Relaxed structures: P42/mnm MgTa2O6(100) on Fm-3m CdO(100)

1 cell of MgTa2O6(100) on 4 of CdO(100), with [010] along [001]; the film is strained by +2.6% and +0.0% in the plane and −1.1% along its normal. The learned potential PET-MAD placed the film on the substrate, for up to three pairs of terminations. DFT then relaxed up to 6 Å on each side of the interface, with the rest of the substrate held and the rest of the film rigid, and the same atoms of each slab alone.

The interface (40 Cd, 8 Mg, 88 O and 16 Ta atoms), relaxed in r2SCAN+rVV10:
152
Lattice="3.3274 3.3274 0 -6.6548 6.6548 0 0 0 56" pbc="T T F"
O 0 3.326 7.174
O 3.327 3.326 7.174
Cd -1.663 4.989 7.181
Cd 1.665 4.989 7.181
O -3.328 6.654 7.174
O 0 6.654 7.174
Cd -4.99 8.317 7.181
Cd -1.663 8.317 7.181
O 1.66 1.662 9.517
Cd -0.003 3.325 9.505
Cd 3.325 3.325 9.505
O -1.668 4.989 9.517
O 1.66 4.989 9.517
Cd -3.33 6.652 9.505
Cd -0.003 6.652 9.505
O -1.668 8.317 9.517
O 0 0 11.845
Cd -1.664 1.664 11.845
Cd 1.664 1.664 11.845
O -3.327 3.327 11.845
O 0 3.327 11.845
Cd -4.991 4.991 11.845
Cd -1.664 4.991 11.845
O -3.327 6.655 11.845
Cd 0 0 14.198
O -1.664 1.664 14.198
O 1.664 1.664 14.198
Cd -3.327 3.327 14.198
Cd 0 3.327 14.198
O -4.991 4.991 14.198
O -1.664 4.991 14.198
Cd -3.327 6.655 14.198
O 0 0 16.551
Cd -1.664 1.664 16.551
Cd 1.664 1.664 16.551
O -3.327 3.327 16.551
O 0 3.327 16.551
Cd -4.991 4.991 16.551
Cd -1.664 4.991 16.551
O -3.327 6.655 16.551
Cd 0 0 18.904
O -1.664 1.664 18.904
O 1.664 1.664 18.904
Cd -3.327 3.327 18.904
Cd 0 3.327 18.904
O -4.991 4.991 18.904
O -1.664 4.991 18.904
Cd -3.327 6.655 18.904
O 0 0 21.257
Cd -1.664 1.664 21.257
Cd 1.664 1.664 21.257
O -3.327 3.327 21.257
O 0 3.327 21.257
Cd -4.991 4.991 21.257
Cd -1.664 4.991 21.257
O -3.327 6.655 21.257
Cd 0 0 23.609
O -1.664 1.664 23.609
O 1.664 1.664 23.609
Cd -3.327 3.327 23.609
Cd 0 3.327 23.609
O -4.991 4.991 23.609
O -1.664 4.991 23.609
Cd -3.327 6.655 23.609
Cd 1.673 1.683 25.91
Cd -1.691 4.976 25.907
O -0.006 6.597 25.922
O -3.416 6.717 25.913
Cd -1.674 8.311 25.905
O -0.004 0.031 26.027
Cd -1.627 1.695 25.994
O 0.107 3.301 26.034
O -1.81 4.922 28.129
O -1.75 8.299 28.071
O -1.466 1.709 28.242
Cd -3.277 6.567 28.249
Cd -0.069 3.573 28.358
Cd -6.551 6.71 28.541
Cd -0.086 6.656 28.463
O -4.712 7.369 29.691
O -0.246 5.378 30.407
O 2.34 3.189 30.51
O -2.091 7.594 30.628
Ta -3.929 8.125 31.219
Mg 0.699 3.85 31.56
Ta -1.535 6.067 31.67
O 1.065 1.829 32.3
O -3.409 6.285 32.254
O -1.278 4.17 32.383
O -2.914 9.167 32.836
O 1.675 4.768 32.991
O -0.522 6.88 32.961
Ta 0.132 0.814 33.709
Mg -4.317 5.402 33.808
Ta -1.972 3.179 33.922
O -0.325 2.722 34.708
O -4.841 7.257 34.719
O -2.473 4.919 34.754
O 2.508 3.235 35.209
O 0.158 5.609 35.221
O -2.039 7.709 35.262
Mg 0.662 3.761 36.145
Ta -1.561 5.978 36.148
Ta -3.774 8.194 36.145
O -3.293 6.465 37.041
O 1.173 1.913 37.088
O -1.18 4.272 37.094
O -0.49 6.904 37.528
O -2.845 9.266 37.522
O 1.699 4.8 37.578
Ta 0.106 0.988 38.473
Ta -2.11 3.203 38.474
Mg -4.329 5.424 38.474
O -0.376 2.715 39.37
O -2.489 4.909 39.42
O -4.842 7.262 39.417
O 2.502 3.241 39.848
O 0.149 5.605 39.855
O -2.039 7.705 39.903
Mg 0.662 3.761 40.798
Ta -1.561 5.978 40.802
Ta -3.774 8.194 40.799
O 1.173 1.913 41.742
O -1.18 4.272 41.748
O -3.293 6.465 41.695
O 1.699 4.8 42.232
O -0.49 6.904 42.182
O -2.845 9.266 42.175
Ta 0.106 0.988 43.127
Ta -2.11 3.203 43.128
Mg -4.329 5.424 43.128
O -0.381 2.714 44.019
O -2.503 4.889 44.073
O -4.865 7.249 44.071
O 2.492 3.234 44.51
O 0.14 5.59 44.515
O -2.038 7.714 44.563
Ta -1.563 6.008 45.448
Ta -3.747 8.19 45.448
Mg 0.689 3.786 45.469
O -3.331 6.422 46.331
O 1.115 1.892 46.354
O -1.205 4.214 46.357
O -0.576 6.757 46.89
O -2.998 9.176 46.89
O 1.534 4.629 47.096
Ta 0.176 1.077 47.745
Ta -2.022 3.274 47.745
Mg -4.287 5.467 47.902
O -0.461 2.638 48.706
O -2.751 4.533 48.826
O -5.221 7 48.826

The strained slab of P42/mnm MgTa2O6(100) alone (8 Mg, 48 O and 16 Ta atoms), relaxed in r2SCAN+rVV10:
72
Lattice="3.3274 3.3274 0 -6.6548 6.6548 0 0 0 32" pbc="T T F"
O 2.256 2.9 6.817
O -0.207 5.363 6.821
O -2.114 7.649 6.936
Mg 0.717 3.824 7.736
Ta -1.486 6.078 7.886
Ta -3.685 8.278 7.885
O -3.451 6.314 8.549
O 1.085 1.769 8.734
O -1.346 4.197 8.736
O 1.659 4.77 9.31
O -0.555 6.887 9.283
O -2.877 9.211 9.281
Ta 0.104 1.027 10.186
Ta -2.084 3.213 10.187
Mg -4.306 5.458 10.168
O -0.372 2.738 11.064
O -2.494 4.916 11.123
O -4.847 7.272 11.118
O 2.495 3.243 11.563
O 0.13 5.607 11.564
O -2.043 7.721 11.617
Mg 0.664 3.774 12.51
Ta -1.559 5.992 12.513
Ta -3.773 8.208 12.51
O -3.291 6.478 13.406
O 1.174 1.927 13.453
O -1.178 4.285 13.459
O 1.7 4.814 13.943
O -0.488 6.918 13.893
O -2.844 9.28 13.887
Ta 0.108 1.002 14.838
Ta -2.109 3.217 14.839
Mg -4.327 5.437 14.839
O -0.374 2.729 15.735
O -2.487 4.922 15.786
O -4.84 7.276 15.782
O 2.504 3.254 16.213
O 0.151 5.618 16.221
O -2.037 7.718 16.268
Mg 0.664 3.774 17.164
Ta -1.559 5.992 17.167
Ta -3.773 8.208 17.164
O 1.174 1.927 18.107
O -1.178 4.285 18.113
O -3.291 6.478 18.06
O -0.488 6.918 18.547
O -2.844 9.28 18.541
O 1.7 4.814 18.597
Ta 0.108 1.002 19.492
Ta -2.109 3.217 19.493
Mg -4.327 5.437 19.493
O -0.38 2.728 20.384
O -2.501 4.902 20.438
O -4.863 7.263 20.436
O 2.493 3.248 20.875
O 0.142 5.604 20.88
O -2.037 7.727 20.929
Mg 0.691 3.8 21.834
Ta -1.561 6.021 21.813
Ta -3.745 8.204 21.813
O 1.117 1.906 22.719
O -1.203 4.228 22.722
O -3.329 6.436 22.696
O -0.575 6.771 23.255
O -2.997 9.19 23.255
O 1.536 4.643 23.461
Ta 0.177 1.09 24.11
Ta -2.021 3.287 24.11
Mg -4.285 5.481 24.267
O -0.46 2.651 25.071
O -2.75 4.547 25.192
O -5.22 7.014 25.191
